Relaxed structures: Fd-3m YNi2(111) on P63/mmc Co(0001)

1 cell of YNi2(111) on 4 of Co(0001), with [1-10] along [11-20]; the film is strained by −1.8% and −1.8% in the plane and +1.5% along its normal. The learned potential PET-MAD placed the film on the substrate, for up to three pairs of terminations. DFT then relaxed up to 6 Å on each side of the interface, with the rest of the substrate held and the rest of the film rigid, and the same atoms of each slab alone.

The interface (24 Co, 12 Ni and 6 Y atoms), relaxed in r2SCAN+rVV10:
42
Lattice="4.9325 0 0 -2.4663 4.2717 0 0 0 38.4" pbc="T T F"
Co 0 1.424 7.344
Co 2.466 1.424 7.344
Co -1.233 3.56 7.344
Co 1.233 3.56 7.344
Co 1.233 0.712 9.345
Co 3.699 0.712 9.345
Co 0 2.848 9.345
Co 2.466 2.848 9.345
Co 0 1.424 11.347
Co 2.466 1.424 11.347
Co -1.233 3.56 11.347
Co 1.233 3.56 11.347
Co 1.238 0.708 13.311
Co 3.707 0.707 13.311
Co 0.006 2.844 13.298
Co 2.472 2.846 13.311
Co -0.006 1.44 15.369
Co 2.461 1.426 15.358
Co -1.23 3.557 15.368
Co 1.216 3.556 15.369
Co 1.213 0.696 17.287
Co 3.725 0.697 17.288
Co 2.47 2.87 17.288
Co 0.002 2.847 17.42
Ni 2.46 4.265 19.361
Y 2.462 1.416 19.674
Ni -0.005 1.423 21.355
Ni -1.23 3.547 21.353
Ni 1.221 3.547 21.355
Y 2.458 1.417 22.818
Ni -0.007 2.839 23.401
Y 2.46 4.264 23.9
Ni 1.221 2.132 25.459
Ni 3.687 2.128 25.46
Ni -0.009 4.265 25.456
Y 2.456 4.264 26.984
Ni 2.456 1.417 27.514
Y -0.009 2.841 28.055
Ni 1.219 0.704 29.576
Ni 3.687 0.705 29.575
Ni 2.457 2.838 29.575
Y -0.005 2.845 31.115

The strained slab of Fd-3m YNi2(111) alone (12 Ni and 6 Y atoms), relaxed in r2SCAN+rVV10:
18
Lattice="4.9325 0 0 -2.4663 4.2717 0 0 0 25.6" pbc="T T F"
Ni 2.462 4.262 6.993
Y 2.468 1.411 7.054
Ni -0.007 1.425 8.841
Ni -1.23 3.544 8.843
Ni 1.217 3.545 8.841
Y 2.46 1.413 10.283
Ni -0.003 2.834 10.888
Y 2.463 4.26 11.401
Ni 1.226 2.127 12.946
Ni 3.692 2.123 12.947
Ni -0.004 4.26 12.943
Y 2.46 4.259 14.471
Ni 2.461 1.412 15.002
Y -0.005 2.836 15.542
Ni 1.224 0.698 17.063
Ni 3.692 0.699 17.062
Ni 2.461 2.833 17.062
Y -0.001 2.84 18.602

The interface (24 Co, 12 Ni and 6 Y atoms), relaxed in r2SCAN+rVV10:
42
Lattice="4.9325 0 0 -2.4663 4.2717 0 0 0 35.84" pbc="T T F"
Co 0 1.424 6.682
Co 2.466 1.424 6.682
Co -1.233 3.56 6.682
Co 1.233 3.56 6.682
Co 1.233 0.712 8.684
Co 3.699 0.712 8.684
Co 0 2.848 8.684
Co 2.466 2.848 8.684
Co 0 1.424 10.685
Co 2.466 1.424 10.685
Co -1.233 3.56 10.685
Co 1.233 3.56 10.685
Co 1.239 0.71 12.644
Co 3.703 0.71 12.642
Co 0.006 2.845 12.633
Co 2.472 2.845 12.644
Co -0.008 1.435 14.677
Co 2.46 1.429 14.722
Co -1.235 3.563 14.68
Co 1.221 3.563 14.676
Co 1.188 0.692 16.631
Co 3.74 0.69 16.632
Co 2.463 2.901 16.63
Co -0.004 2.852 16.655
Y 2.469 1.43 18.827
Ni 0.003 0.006 18.898
Y 0.001 2.856 19.551
Ni 1.211 0.705 21.147
Ni 3.728 0.704 21.143
Ni 2.469 2.883 21.146
Y 0.003 2.855 22.665
Ni 2.468 1.433 23.188
Y 0.003 0.009 23.758
Ni 2.466 0.018 25.272
Ni 1.242 2.141 25.272
Ni 3.691 2.142 25.271
Y 0.001 0.01 26.819
Ni 0.001 2.857 27.285
Y 2.468 1.434 28.153
Ni 0.002 1.428 29.261
Ni -1.237 3.571 29.261
Ni 1.238 3.57 29.262

The strained slab of Fd-3m YNi2(111) alone (12 Ni and 6 Y atoms), relaxed in r2SCAN+rVV10:
18
Lattice="4.9325 0 0 -2.4663 4.2717 0 0 0 24" pbc="T T F"
Y 2.47 1.43 6.443
Ni 0.001 0.008 7.308
Y -0.002 2.857 7.839
Ni 1.258 0.73 9.303
Ni 3.685 0.729 9.3
Ni 2.471 2.83 9.303
Y 0.006 2.853 10.886
Ni 2.472 1.429 11.414
Y 0.005 0.007 11.913
Ni 2.471 0.015 13.472
Ni 1.246 2.139 13.472
Ni 3.696 2.139 13.471
Y 0.006 0.007 15.019
Ni 0.005 2.855 15.485
Y 2.473 1.431 16.353
Ni 0.007 1.425 17.461
Ni -1.232 3.568 17.461
Ni 1.243 3.568 17.462

The interface (24 Co, 12 Ni and 6 Y atoms), relaxed in r2SCAN+rVV10:
42
Lattice="4.9325 0 0 -2.4663 4.2717 0 0 0 38.4" pbc="T T F"
Co 0 1.424 7.18
Co 2.466 1.424 7.18
Co -1.233 3.56 7.18
Co 1.233 3.56 7.18
Co 1.233 0.712 9.182
Co 3.699 0.712 9.182
Co 0 2.848 9.182
Co 2.466 2.848 9.182
Co 0 1.424 11.183
Co 2.466 1.424 11.183
Co -1.233 3.56 11.183
Co 1.233 3.56 11.183
Co 1.243 0.714 13.143
Co 3.711 0.713 13.14
Co 0.01 2.844 13.15
Co 2.477 2.845 13.149
Co -0.008 1.432 15.216
Co 2.45 1.431 15.213
Co -1.244 3.594 15.185
Co 1.223 3.589 15.198
Co -0.028 2.876 17.082
Co 2.495 2.875 17.081
Co 1.234 0.717 17.202
Co 3.704 0.752 17.226
Y 1.249 2.829 19.525
Ni 0.006 0.747 21.245
Ni 2.489 0.746 21.247
Ni -1.219 2.878 21.254
Y 1.247 2.893 22.673
Ni 1.25 0.048 23.248
Y 3.717 1.472 23.796
Ni 1.25 1.473 25.317
Ni 0.014 3.612 25.32
Ni 2.481 3.608 25.321
Y 3.715 1.471 26.87
Ni 1.248 2.897 27.356
Y 1.249 0.048 27.97
Ni 3.715 0.032 29.415
Ni 0.029 2.192 29.414
Ni 2.466 2.192 29.415
Y 1.252 0.047 31.202
Ni 3.719 1.476 31.264

The strained slab of Fd-3m YNi2(111) alone (12 Ni and 6 Y atoms), relaxed in r2SCAN+rVV10:
18
Lattice="4.9325 0 0 -2.4663 4.2717 0 0 0 25.6" pbc="T T F"
Y 1.253 2.908 6.999
Ni 0.003 0.775 8.54
Ni 2.483 0.774 8.534
Ni -1.222 2.899 8.534
Y 1.247 2.905 10.053
Ni 1.248 0.056 10.572
Y 3.715 1.481 11.131
Ni 1.249 1.481 12.654
Ni 0.013 3.619 12.657
Ni 2.479 3.616 12.657
Y 3.713 1.479 14.207
Ni 1.246 2.904 14.693
Y 1.247 0.055 15.307
Ni 3.713 0.04 16.752
Ni 0.027 2.2 16.751
Ni 2.464 2.2 16.752
Y 1.25 0.055 18.538
Ni 3.717 1.484 18.601
